Relaxed structures from a DFT study of Ti on Si's site at the C core of the basal 90° Shockley partial in SiC (P63mc)

They can include metastable forms and reference structures, such as a clean host or a free molecule. Learned potentials proposed many of the starting structures, and made any amorphous part.

The defect in the dipole's cell (C448Si447Ti, charge -2), relaxed in r2SCAN:
896
Lattice="19.5304 -20.1947 -1.4829 17.7455 20.1947 1.5496 0 0 12.3107" pbc="T T T"
C 7.032 -2.954 -0.087
Si 5.335 -2.235 -0.084
C 19.1 -17.972 -0.022
Si 20.906 -17.353 -0.018
C 20.984 -15.454 0.003
C 15.689 -15.426 -0.01
Si 17.464 -14.804 -0.001
Si 22.782 -14.834 0.011
C 17.5 -12.91 0.018
C 22.816 -12.922 0.032
Si 15.738 -12.277 0.015
Si 21.045 -12.29 0.028
C 10.429 -10.416 0.021
C 15.737 -10.398 0.03
C 21.053 -10.392 0.042
Si 13.963 -9.778 0.029
Si 19.274 -9.762 0.04
C 8.649 -7.95 0.006
C 13.943 -7.902 0.044
Si 10.42 -7.346 0.033
C 10.414 -5.505 0.05
C 31.81 -5.317 0.03
Si 6.948 -4.823 -0.035
Si 28.179 -4.576 0.037
C 33.73 -2.813 -0.001
C 28.168 -2.602 0.002
Si 31.965 -2.151 -0.019
Si 26.39 -12.317 0.051
C 26.4 -10.394 0.055
Si 24.62 -9.75 0.052
C 19.252 -7.865 0.055
C 24.616 -7.83 0.065
C 29.973 -7.824 0.053
Si 15.696 -7.258 0.052
Si 21.023 -7.232 0.063
Si 26.4 -7.179 0.067
C 15.648 -5.378 0.072
C 20.971 -5.341 0.081
C 26.384 -5.256 0.08
Si 12.137 -4.805 0.061
Si 17.393 -4.728 0.079
Si 22.739 -4.694 0.091
C 12.089 -2.934 0.088
C 17.286 -2.838 0.1
C 22.624 -2.8 0.12
Si 10.32 -2.338 0.076
Si 15.485 -2.219 0.103
Si 20.796 -2.189 0.11
Si 26.226 -2.076 0.131
C 10.081 -0.516 0.133
C 15.274 -0.336 0.126
C 20.582 -0.305 0.129
Si 18.773 0.32 0.114
Si 13.432 0.267 0.152
Si 24.048 0.368 0.19
C 25.842 -0.221 0.299
C 29.619 -0.196 1.304
C 2.894 -0.321 1.448
Si 4.748 0.264 1.393
Si 31.409 0.385 1.428
Si 18.246 -17.337 1.518
C 23.655 -15.471 1.55
C 18.328 -15.443 1.536
Si 14.834 -14.777 1.532
Si 20.114 -14.817 1.544
Si 7.77 -7.333 1.538
C 7.78 -5.481 1.525
C 4.432 -2.886 1.474
C 30.996 -2.76 1.533
Si 7.834 -2.372 1.512
Si 2.713 -2.213 1.47
Si 34.667 -2.187 1.532
Si 29.208 -2.052 1.501
C 7.838 -0.596 1.496
C 34.871 -0.293 1.497
Si 36.679 0.329 1.513
C 4.942 2.176 1.461
C 31.584 2.274 1.501
Si 6.793 2.769 1.472
Si 33.36 2.88 1.518
Si 28.166 3.02 1.525
C 6.817 4.693 1.519
C 28.179 4.868 1.54
Si 29.949 5.451 1.54
Si 10.43 10.437 1.544
C 15.799 12.308 1.533
C 21.103 12.284 1.539
Si 17.585 12.931 1.531
Si 22.877 12.898 1.54
Si 12.242 12.974 1.53
C 17.642 14.822 1.513
C 22.915 14.77 1.519
Si 14.098 15.484 1.508
Si 19.437 15.453 1.511
C 19.549 17.345 1.485
Si 17.811 17.994 1.482
C 14.857 -12.895 1.551
C 20.152 -12.915 1.562
C 25.487 -12.936 1.586
Si 13.092 -12.271 1.55
Si 18.385 -12.285 1.56
Si 23.713 -12.296 1.576
C 13.088 -10.407 1.564
C 18.389 -10.396 1.575
C 23.725 -10.388 1.587
Si 11.313 -9.802 1.562
Si 16.614 -9.765 1.573
Si 21.943 -9.756 1.585
Si 27.292 -9.748 1.597
C 11.302 -7.943 1.57
C 16.59 -7.877 1.588
C 21.929 -7.851 1.599
C 27.296 -7.818 1.602
Si 13.052 -7.29 1.582
Si 18.352 -7.244 1.596
Si 23.707 -7.211 1.606
Si 29.08 -7.172 1.59
C 13.018 -5.421 1.602
C 18.298 -5.357 1.615
C 23.667 -5.311 1.624
C 29.091 -5.236 1.578
Si 9.54 -4.872 1.577
Si 14.748 -4.748 1.611
Si 20.055 -4.715 1.624
Si 30.923 -4.661 1.566
Si 25.446 -4.647 1.629
C 9.55 -3.032 1.614
C 14.65 -2.859 1.636
C 19.939 -2.822 1.646
Si 12.852 -2.251 1.64
Si 18.128 -2.202 1.641
C 10.494 2.094 1.624
C 15.941 2.2 1.631
C 21.252 2.228 1.637
C 26.431 2.389 1.636
Si 12.29 2.752 1.625
Si 17.7 2.834 1.626
Si 22.988 2.876 1.64
C 12.238 4.669 1.592
C 17.617 4.724 1.603
C 22.923 4.759 1.607
Si 8.629 5.286 1.557
Si 14.018 5.324 1.594
Si 19.38 5.363 1.602
Si 24.665 5.432 1.594
C 8.638 7.225 1.554
C 13.994 7.238 1.574
C 19.341 7.256 1.581
C 24.645 7.3 1.576
C 29.955 7.319 1.558
Si 12.206 7.864 1.566
Si 17.559 7.877 1.575
Si 22.87 7.896 1.578
Si 28.181 7.924 1.561
C 12.208 9.78 1.551
C 17.551 9.769 1.557
C 22.858 9.765 1.563
Si 15.777 10.406 1.551
Si 21.091 10.399 1.557
Si 26.398 10.385 1.565
C 25.353 -2.746 1.666
Si 23.489 -2.158 1.664
C 12.559 -0.379 1.708
C 17.928 -0.317 1.654
C 23.223 -0.28 1.715
Si 10.591 0.168 1.732
Si 16.108 0.305 1.658
Si 21.422 0.337 1.672
Si 26.624 0.544 1.881
Si 28.831 0.548 2.806
Si 7.273 0.227 2.924
C 6.976 -3.015 3.042
Si 5.305 -2.256 3.018
C 5.462 -0.358 3.002
C 32.232 -0.264 2.981
Si 2.054 0.314 2.987
Si 34.032 0.347 3.03
C 7.638 2.12 3.032
C 2.234 2.21 3.005
C 29.008 2.394 3.042
Si 4.059 2.816 3
Si 30.767 2.943 3.047
Si 5.93 5.338 3.05
Si 16.778 15.464 3.048
C 16.889 17.36 3.026
C 19.098 -17.972 3.058
Si 20.901 -17.35 3.063
C 20.982 -15.452 3.082
C 15.689 -15.426 3.068
Si 17.464 -14.804 3.077
Si 22.778 -14.831 3.09
C 17.499 -12.909 3.095
C 22.815 -12.921 3.11
Si 15.737 -12.277 3.093
Si 21.043 -12.29 3.106
Si 26.388 -12.315 3.13
C 10.429 -10.416 3.097
C 15.736 -10.398 3.108
C 21.053 -10.392 3.12
C 26.4 -10.394 3.133
Si 13.963 -9.777 3.105
Si 19.273 -9.762 3.118
Si 24.62 -9.749 3.13
C 8.648 -7.949 3.082
C 13.942 -7.901 3.119
C 19.252 -7.865 3.133
C 24.616 -7.83 3.142
C 29.973 -7.824 3.13
Si 10.416 -7.34 3.104
Si 15.696 -7.257 3.128
Si 21.023 -7.232 3.14
Si 26.4 -7.179 3.144
C 10.405 -5.492 3.119
C 15.646 -5.376 3.147
C 31.81 -5.317 3.107
Si 6.924 -4.859 3.062
Si 12.131 -4.804 3.141
Si 28.179 -4.576 3.114
C 33.731 -2.813 3.077
C 28.168 -2.602 3.08
Si 31.965 -2.151 3.059
C 34.203 2.238 3.055
Si 9.518 2.668 3.13
C 9.521 4.621 3.114
C 14.937 4.706 3.138
C 20.279 4.736 3.145
C 25.547 4.831 3.134
C 30.812 4.816 3.074
Si 11.314 5.286 3.122
Si 16.708 5.349 3.136
Si 22.032 5.381 3.142
Si 27.301 5.467 3.09
C 11.31 7.218 3.105
C 16.673 7.249 3.117
C 21.998 7.266 3.12
C 27.296 7.326 3.098
Si 9.53 7.863 3.093
Si 14.884 7.869 3.11
Si 20.221 7.883 3.116
Si 25.521 7.915 3.111
C 9.538 9.79 3.084
C 14.883 9.771 3.092
C 20.208 9.765 3.098
C 25.512 9.773 3.105
Si 13.105 10.415 3.087
Si 18.439 10.403 3.092
Si 23.74 10.391 3.099
C 13.126 12.328 3.071
C 18.457 12.297 3.073
C 23.742 12.261 3.083
Si 14.92 12.943 3.068
Si 20.235 12.92 3.073
C 14.973 14.839 3.05
C 20.287 14.803 3.054
Si 22.073 15.426 3.054
C 20.971 -5.34 3.159
C 26.384 -5.256 3.157
Si 17.391 -4.727 3.155
Si 22.739 -4.694 3.169
C 12.069 -2.924 3.178
C 17.279 -2.836 3.175
C 22.625 -2.8 3.197
Si 10.292 -2.38 3.191
Si 15.476 -2.217 3.175
Si 20.796 -2.188 3.187
Si 26.226 -2.076 3.208
C 15.252 -0.334 3.199
C 20.583 -0.305 3.206
Si 13.4 0.269 3.223
Si 18.774 0.321 3.19
C 13.242 2.167 3.173
C 18.61 2.214 3.168
C 23.869 2.259 3.185
Si 15.013 2.81 3.163
Si 20.358 2.85 3.17
Si 25.571 2.97 3.172
Si 24.05 0.368 3.268
C 25.844 -0.221 3.376
C 9.846 -0.554 3.451
C 8.242 -0.542 4.255
C 29.618 -0.195 4.381
Si 7.868 -2.381 4.539
C 2.866 -0.32 4.544
Si 4.675 0.295 4.524
Si 31.408 0.385 4.506
C 17.984 19.889 4.541
Si 18.244 -17.335 4.597
C 23.652 -15.466 4.633
C 18.327 -15.442 4.614
Si 14.834 -14.777 4.609
Si 20.112 -14.815 4.623
C 14.857 -12.895 4.628
C 20.151 -12.914 4.641
Si 13.092 -12.271 4.627
Si 18.385 -12.285 4.638
C 13.088 -10.406 4.64
Si 11.312 -9.801 4.637
Si 16.614 -9.765 4.65
C 11.301 -7.941 4.643
Si 7.768 -7.349 4.619
C 7.779 -5.503 4.608
Si 30.923 -4.661 4.643
C 4.412 -2.885 4.561
C 30.995 -2.76 4.61
Si 2.695 -2.216 4.558
Si 34.665 -2.187 4.611
Si 29.208 -2.052 4.579
C 34.868 -0.293 4.577
Si 36.673 0.33 4.596
C 4.912 2.191 4.553
C 31.584 2.274 4.579
Si 6.757 2.784 4.558
Si 33.36 2.88 4.595
Si 28.166 3.02 4.602
C 6.81 4.693 4.595
C 28.179 4.867 4.618
Si 8.623 5.282 4.638
Si 29.949 5.451 4.617
C 8.636 7.222 4.632
C 29.954 7.319 4.636
Si 12.203 7.859 4.642
Si 28.18 7.923 4.638
C 12.207 9.777 4.627
C 17.551 9.768 4.634
C 22.857 9.765 4.64
Si 10.43 10.437 4.622
Si 15.777 10.405 4.628
Si 21.089 10.396 4.635
Si 26.398 10.386 4.641
C 15.799 12.308 4.61
C 21.097 12.278 4.617
Si 17.585 12.931 4.609
Si 22.87 12.886 4.619
Si 12.242 12.974 4.607
C 17.641 14.821 4.591
C 22.899 14.751 4.602
Si 14.098 15.484 4.585
Si 19.435 15.452 4.589
C 19.544 17.345 4.566
Si 17.805 17.994 4.561
C 25.487 -12.939 4.665
Si 23.712 -12.297 4.655
C 18.389 -10.396 4.652
C 23.725 -10.388 4.665
Si 21.943 -9.756 4.663
Si 27.292 -9.748 4.675
C 16.59 -7.877 4.664
C 21.929 -7.851 4.677
C 27.296 -7.817 4.68
Si 13.052 -7.293 4.657
Si 18.353 -7.244 4.673
Si 23.707 -7.211 4.684
Si 29.08 -7.172 4.668
C 13.018 -5.423 4.676
C 18.298 -5.357 4.69
C 23.667 -5.311 4.702
C 29.091 -5.236 4.655
Si 9.537 -4.905 4.664
Si 14.75 -4.75 4.688
Si 20.055 -4.715 4.7
Si 25.446 -4.647 4.707
C 9.549 -3.078 4.716
C 14.651 -2.86 4.712
C 19.939 -2.822 4.721
C 25.353 -2.746 4.744
Si 12.857 -2.258 4.723
Si 18.128 -2.202 4.714
Si 23.49 -2.158 4.741
C 17.927 -0.317 4.726
Si 16.106 0.306 4.726
Si 21.424 0.337 4.748
C 10.501 2.086 4.706
C 15.942 2.2 4.705
C 21.253 2.228 4.714
C 26.431 2.389 4.714
Si 12.295 2.759 4.7
Si 17.701 2.834 4.702
Si 22.989 2.876 4.717
C 12.236 4.669 4.669
C 17.618 4.724 4.68
C 22.924 4.759 4.684
Si 14.017 5.325 4.67
Si 19.38 5.363 4.679
Si 24.665 5.431 4.671
C 13.992 7.237 4.651
C 19.341 7.256 4.658
C 24.645 7.3 4.653
Si 17.559 7.877 4.652
Si 22.87 7.895 4.655
C 12.566 -0.379 4.793
C 23.224 -0.28 4.792
Si 10.669 0.18 4.901
Si 26.624 0.544 4.959
Si 7.47 0.212 5.856
Si 28.831 0.548 5.884
C 5.589 -0.358 6.006
C 19.095 -17.97 6.137
Si 20.899 -17.347 6.146
C 15.688 -15.426 6.146
Si 6.934 -4.848 6.131
C 7.005 -2.981 6.093
Si 5.325 -2.254 6.081
Si 31.964 -2.151 6.137
C 32.23 -0.264 6.059
Si 2.044 0.319 6.081
Si 34.029 0.348 6.109
C 7.672 2.115 6.074
C 2.227 2.214 6.089
C 34.201 2.238 6.134
C 29.008 2.394 6.12
Si 4.048 2.827 6.092
Si 30.767 2.943 6.125
Si 5.928 5.336 6.133
C 13.126 12.328 6.148
Si 14.919 12.943 6.146
C 14.972 14.839 6.128
C 20.282 14.801 6.134
Si 22.064 15.42 6.134
Si 16.777 15.464 6.126
C 16.886 17.36 6.105
C 20.981 -15.45 6.161
Si 17.464 -14.803 6.155
Si 22.778 -14.83 6.173
C 17.499 -12.909 6.173
C 22.814 -12.92 6.189
Si 15.737 -12.277 6.171
Si 21.043 -12.289 6.184
Si 26.389 -12.316 6.208
C 10.43 -10.418 6.174
C 15.737 -10.399 6.185
C 21.052 -10.392 6.198
C 26.4 -10.394 6.211
Si 13.963 -9.779 6.182
Si 19.273 -9.762 6.195
Si 24.62 -9.749 6.208
C 8.65 -7.957 6.161
C 13.943 -7.903 6.194
C 19.252 -7.865 6.21
C 24.616 -7.83 6.22
C 29.973 -7.824 6.208
Si 10.42 -7.353 6.184
Si 15.697 -7.259 6.204
Si 21.023 -7.232 6.218
Si 26.4 -7.179 6.222
C 10.413 -5.508 6.2
C 15.649 -5.378 6.222
C 20.971 -5.341 6.236
C 26.384 -5.256 6.235
C 31.81 -5.317 6.185
Si 12.139 -4.817 6.22
Si 17.394 -4.729 6.231
Si 22.739 -4.694 6.246
Si 28.179 -4.576 6.192
C 33.729 -2.813 6.155
C 28.168 -2.602 6.157
C 13.25 2.168 6.246
C 18.612 2.214 6.244
Si 9.542 2.682 6.21
Si 15.019 2.813 6.238
Si 20.359 2.85 6.247
C 9.527 4.626 6.192
C 14.939 4.708 6.214
C 20.279 4.736 6.222
C 25.547 4.831 6.212
C 30.812 4.815 6.151
Si 11.318 5.29 6.201
Si 16.71 5.35 6.213
Si 22.032 5.381 6.219
Si 27.302 5.466 6.167
C 11.311 7.22 6.183
C 16.673 7.25 6.194
C 21.998 7.266 6.197
C 27.296 7.325 6.175
Si 9.53 7.862 6.171
Si 14.885 7.869 6.187
Si 20.221 7.882 6.194
Si 25.521 7.914 6.188
C 9.538 9.79 6.161
C 14.883 9.771 6.169
C 20.208 9.764 6.177
C 25.512 9.771 6.182
Si 13.105 10.414 6.163
Si 18.438 10.402 6.17
Si 23.739 10.386 6.177
C 18.455 12.296 6.152
C 23.739 12.255 6.162
Si 20.233 12.917 6.152
C 12.088 -2.937 6.256
C 17.286 -2.837 6.25
C 22.625 -2.8 6.274
Si 10.318 -2.404 6.279
Si 15.486 -2.22 6.25
Si 20.797 -2.188 6.263
Si 26.226 -2.076 6.286
C 15.268 -0.335 6.271
C 20.585 -0.305 6.28
Si 13.43 0.272 6.301
Si 18.778 0.321 6.262
Si 24.049 0.368 6.345
C 23.869 2.259 6.263
Si 25.571 2.97 6.25
C 9.909 -0.573 6.548
C 25.843 -0.221 6.454
C 8.327 -0.551 7.242
C 29.617 -0.195 7.459
C 4.428 -2.879 7.628
Si 7.897 -2.377 7.612
Si 2.709 -2.215 7.63
C 2.919 -0.32 7.601
Si 4.762 0.286 7.576
Si 31.407 0.385 7.584
C 4.935 2.184 7.62
Si 6.781 2.764 7.628
C 19.538 17.344 7.649
Si 17.8 17.994 7.644
C 17.98 19.89 7.626
Si 18.243 -17.335 7.676
C 23.658 -15.473 7.707
C 18.326 -15.442 7.693
Si 14.834 -14.778 7.687
Si 20.112 -14.815 7.702
C 14.858 -12.896 7.706
C 20.151 -12.914 7.719
C 25.489 -12.943 7.74
Si 13.093 -12.272 7.705
Si 18.384 -12.285 7.716
Si 23.715 -12.298 7.732
C 13.09 -10.408 7.718
C 18.389 -10.396 7.73
C 23.726 -10.389 7.743
Si 11.314 -9.806 7.715
Si 16.614 -9.766 7.728
Si 21.944 -9.757 7.741
C 11.305 -7.949 7.721
C 16.59 -7.878 7.742
Si 7.769 -7.349 7.694
Si 13.056 -7.3 7.734
Si 29.08 -7.171 7.746
C 7.781 -5.501 7.678
C 29.091 -5.236 7.733
Si 9.544 -4.916 7.743
Si 30.923 -4.661 7.721
C 30.995 -2.76 7.689
Si 34.663 -2.187 7.69
Si 29.207 -2.052 7.657
C 34.864 -0.293 7.655
Si 36.668 0.332 7.676
C 31.584 2.274 7.657
Si 33.359 2.88 7.674
Si 28.166 3.02 7.68
C 6.819 4.681 7.666
C 12.241 4.672 7.746
C 28.179 4.867 7.696
Si 8.628 5.283 7.717
Si 14.022 5.328 7.747
Si 24.665 5.431 7.749
Si 29.949 5.45 7.695
C 8.637 7.222 7.709
C 13.994 7.239 7.728
C 19.342 7.256 7.736
C 24.645 7.299 7.731
C 29.955 7.318 7.713
Si 12.204 7.862 7.72
Si 17.56 7.878 7.73
Si 22.87 7.894 7.733
Si 28.181 7.922 7.715
C 12.208 9.779 7.704
C 17.551 9.769 7.712
C 22.857 9.763 7.718
Si 10.43 10.437 7.699
Si 15.777 10.406 7.705
Si 21.09 10.396 7.713
Si 26.399 10.38 7.72
C 15.798 12.308 7.688
C 21.099 12.28 7.694
Si 17.584 12.93 7.687
Si 22.873 12.888 7.696
Si 12.242 12.974 7.685
C 17.639 14.821 7.67
C 22.906 14.758 7.678
Si 14.097 15.484 7.663
Si 19.431 15.45 7.669
Si 27.292 -9.748 7.752
C 21.929 -7.852 7.755
C 27.296 -7.817 7.758
Si 18.353 -7.244 7.75
Si 23.707 -7.211 7.761
C 13.028 -5.433 7.751
C 18.299 -5.358 7.768
C 23.667 -5.311 7.779
Si 14.757 -4.754 7.765
Si 20.056 -4.716 7.778
Si 25.446 -4.647 7.785
C 9.566 -3.092 7.792
C 14.67 -2.865 7.787
C 19.942 -2.823 7.798
C 25.353 -2.747 7.821
Si 12.884 -2.266 7.8
Si 18.133 -2.203 7.791
Si 23.489 -2.158 7.819
C 17.939 -0.318 7.799
Si 16.127 0.306 7.798
Si 21.422 0.337 7.826
C 10.521 2.077 7.779
C 15.949 2.201 7.779
C 21.252 2.228 7.792
C 26.431 2.389 7.791
Si 12.307 2.762 7.777
Si 17.705 2.836 7.778
Si 22.988 2.876 7.795
C 17.62 4.725 7.757
C 22.923 4.759 7.762
Si 19.381 5.364 7.756
C 12.616 -0.383 7.862
C 23.223 -0.28 7.87
Si 10.739 0.159 7.985
Si 26.624 0.544 8.037
Si 7.535 0.196 8.925
Si 28.831 0.548 8.962
C 7.006 -2.996 9.149
C 5.639 -0.367 9.077
C 32.229 -0.264 9.138
Si 2.066 0.318 9.143
C 7.699 2.106 9.148
C 19.1 -17.971 9.212
Si 20.906 -17.351 9.219
C 20.983 -15.453 9.237
C 15.688 -15.426 9.224
Si 17.464 -14.803 9.233
Si 22.782 -14.834 9.248
Si 15.738 -12.277 9.249
C 8.65 -7.955 9.238
Si 6.935 -4.853 9.204
C 33.729 -2.813 9.234
C 28.168 -2.602 9.235
Si 5.34 -2.257 9.156
Si 31.964 -2.151 9.215
Si 34.029 0.348 9.187
C 2.239 2.213 9.16
C 34.201 2.239 9.212
C 29.008 2.394 9.198
Si 4.067 2.815 9.171
Si 30.767 2.943 9.203
C 30.812 4.815 9.229
Si 5.935 5.326 9.209
Si 27.302 5.466 9.245
Si 9.532 7.864 9.248
C 9.538 9.791 9.238
C 14.883 9.772 9.247
Si 13.106 10.416 9.241
Si 18.439 10.402 9.248
C 13.126 12.329 9.226
C 18.456 12.297 9.229
C 23.74 12.254 9.238
Si 14.919 12.943 9.223
Si 20.235 12.918 9.229
C 14.972 14.839 9.206
C 20.286 14.803 9.211
Si 22.071 15.423 9.21
Si 16.776 15.464 9.205
C 16.884 17.36 9.185
C 17.499 -12.909 9.251
C 22.815 -12.923 9.265
Si 21.044 -12.29 9.261
Si 26.391 -12.317 9.284
C 10.431 -10.418 9.253
C 15.737 -10.399 9.263
C 21.053 -10.392 9.275
C 26.4 -10.394 9.288
Si 13.963 -9.779 9.261
Si 19.273 -9.762 9.273
Si 24.621 -9.75 9.286
C 13.943 -7.904 9.275
C 19.252 -7.865 9.288
C 24.616 -7.83 9.298
C 29.973 -7.824 9.285
Si 10.423 -7.357 9.261
Si 15.697 -7.26 9.283
Si 21.023 -7.233 9.296
Si 26.4 -7.179 9.3
C 10.422 -5.517 9.275
C 15.651 -5.38 9.302
C 20.971 -5.341 9.314
C 26.383 -5.256 9.313
C 31.81 -5.317 9.263
Si 12.152 -4.828 9.296
Si 17.396 -4.73 9.31
Si 22.739 -4.694 9.324
Si 28.179 -4.576 9.27
C 12.124 -2.96 9.325
C 17.292 -2.839 9.329
Si 10.366 -2.426 9.342
Si 15.497 -2.221 9.329
Si 20.796 -2.189 9.342
C 15.303 -0.336 9.338
Si 18.775 0.32 9.344
C 13.266 2.172 9.318
C 18.61 2.213 9.324
C 23.868 2.259 9.341
Si 9.562 2.685 9.282
Si 15.028 2.817 9.314
Si 20.358 2.849 9.326
Si 25.57 2.97 9.328
C 9.534 4.63 9.265
C 14.944 4.712 9.291
C 20.279 4.736 9.3
C 25.547 4.831 9.289
Si 11.324 5.295 9.278
Si 16.713 5.352 9.291
Si 22.032 5.381 9.297
C 11.314 7.224 9.261
C 16.675 7.252 9.271
C 21.998 7.265 9.276
C 27.297 7.325 9.253
Si 14.887 7.871 9.264
Si 20.221 7.882 9.272
Si 25.521 7.913 9.266
C 20.208 9.764 9.254
C 25.512 9.769 9.26
Si 23.739 10.386 9.255
C 22.624 -2.801 9.353
Si 26.226 -2.076 9.364
C 20.583 -0.305 9.36
Si 13.486 0.275 9.363
Si 24.048 0.368 9.423
C 25.842 -0.221 9.532
C 10.014 -0.609 9.561
C 8.498 -0.644 10.161
C 29.617 -0.195 10.537
Si 7.936 -2.371 10.638
C 4.433 -2.887 10.696
Si 2.718 -2.211 10.7
Si 29.207 -2.052 10.735
C 2.915 -0.319 10.659
C 34.871 -0.293 10.73
Si 4.789 0.27 10.664
Si 36.679 0.33 10.748
Si 31.407 0.385 10.662
C 4.953 2.176 10.697
C 31.584 2.274 10.735
Si 6.809 2.739 10.724
C 6.826 4.676 10.74
C 17.641 14.821 10.747
Si 14.097 15.484 10.741
Si 19.435 15.452 10.746
C 19.545 17.345 10.721
Si 17.807 17.995 10.717
C 17.991 19.89 10.691
Si 18.246 -17.336 10.751
C 23.66 -15.475 10.782
C 18.328 -15.443 10.769
Si 14.834 -14.778 10.765
Si 20.113 -14.817 10.778
C 14.857 -12.895 10.784
C 20.152 -12.915 10.796
C 25.49 -12.943 10.816
Si 13.092 -12.271 10.783
Si 18.385 -12.285 10.793
Si 23.716 -12.299 10.808
C 13.089 -10.407 10.797
C 18.389 -10.396 10.808
C 23.726 -10.389 10.82
Si 11.313 -9.804 10.796
Si 16.614 -9.766 10.806
Si 21.944 -9.757 10.818
Si 27.292 -9.748 10.829
C 11.303 -7.946 10.804
C 16.59 -7.877 10.821
C 21.929 -7.852 10.832
C 27.296 -7.817 10.835
Si 7.769 -7.344 10.772
Si 13.055 -7.297 10.817
Si 18.352 -7.244 10.829
Si 23.707 -7.211 10.839
Si 29.079 -7.172 10.823
C 7.785 -5.497 10.753
C 13.027 -5.431 10.837
C 18.299 -5.358 10.848
C 29.091 -5.236 10.811
Si 9.552 -4.915 10.816
Si 14.757 -4.754 10.845
Si 30.923 -4.661 10.799
C 9.59 -3.107 10.847
C 30.995 -2.76 10.766
Si 34.667 -2.187 10.766
C 10.543 2.099 10.839
Si 12.316 2.772 10.847
Si 33.359 2.881 10.752
Si 28.166 3.02 10.758
C 12.251 4.682 10.822
C 17.619 4.725 10.836
C 22.923 4.759 10.84
C 28.179 4.868 10.774
Si 8.633 5.286 10.792
Si 14.026 5.332 10.824
Si 19.381 5.363 10.835
Si 24.665 5.431 10.827
Si 29.949 5.451 10.773
C 8.639 7.225 10.785
C 13.998 7.242 10.805
C 19.342 7.256 10.814
C 24.645 7.299 10.809
C 29.955 7.318 10.791
Si 12.208 7.866 10.797
Si 17.56 7.878 10.808
Si 22.87 7.895 10.811
Si 28.181 7.922 10.794
C 12.209 9.781 10.781
C 17.551 9.769 10.79
C 22.857 9.764 10.796
Si 10.431 10.438 10.777
Si 15.777 10.406 10.784
Si 21.09 10.396 10.79
Si 26.398 10.381 10.798
C 15.799 12.308 10.766
C 21.099 12.279 10.772
Si 17.585 12.931 10.765
Si 22.873 12.887 10.773
Si 12.242 12.974 10.763
C 22.907 14.754 10.752
C 23.666 -5.311 10.857
Si 20.055 -4.715 10.856
Si 25.446 -4.647 10.862
C 14.676 -2.866 10.867
C 19.941 -2.823 10.878
C 25.353 -2.746 10.899
Si 12.892 -2.262 10.873
Si 18.13 -2.204 10.873
Si 23.488 -2.158 10.897
C 12.693 -0.377 10.898
C 17.933 -0.319 10.885
C 23.222 -0.28 10.948
Si 16.116 0.305 10.887
Si 21.421 0.337 10.905
C 15.944 2.2 10.862
C 21.252 2.228 10.87
C 26.431 2.389 10.869
Si 17.702 2.834 10.859
Si 22.988 2.876 10.873
Si 10.85 0.179 10.977
Si 26.624 0.544 11.114
Si 28.831 0.548 12.04
Ti 7.881 0.143 12.132
C 5.534 -0.401 12.166
C 32.232 -0.264 12.214
Si 2.073 0.312 12.213
C 2.241 2.209 12.235
Si 4.07 2.81 12.238
Si 34.032 0.347 12.263
C 7.747 2.223 12.27
C 34.202 2.238 12.289
C 29.008 2.394 12.276
Si 30.767 2.943 12.28
C 9.554 4.659 12.341
C 30.812 4.815 12.307
Si 5.938 5.325 12.282
Si 27.301 5.467 12.323
C 11.32 7.231 12.338
C 16.674 7.25 12.35
C 27.296 7.325 12.331
Si 9.534 7.864 12.326
Si 14.886 7.871 12.344
Si 25.521 7.914 12.344
C 9.539 9.791 12.316
C 14.883 9.772 12.326
C 20.209 9.765 12.333
C 25.513 9.772 12.338
Si 13.105 10.416 12.319
Si 18.439 10.403 12.326
Si 23.739 10.389 12.333
C 13.126 12.329 12.304
C 18.457 12.297 12.307
C 23.741 12.257 12.316
Si 14.92 12.943 12.301
Si 20.236 12.919 12.307
C 14.973 14.839 12.283
C 20.288 14.803 12.287
Si 22.074 15.426 12.283
Si 16.778 15.464 12.282
C 16.888 17.36 12.26
C 13.247 2.168 12.405
C 18.609 2.213 12.403
C 23.868 2.259 12.419
Si 9.573 2.721 12.355
Si 15.016 2.811 12.397
Si 20.358 2.85 12.404
Si 25.57 2.97 12.406
C 14.939 4.708 12.37
C 20.278 4.736 12.378
C 25.547 4.831 12.367
Si 11.332 5.306 12.354
Si 16.71 5.35 12.37
Si 22.032 5.381 12.375
C 21.998 7.266 12.354
Si 20.221 7.883 12.35
C 17.995 19.889 13.768
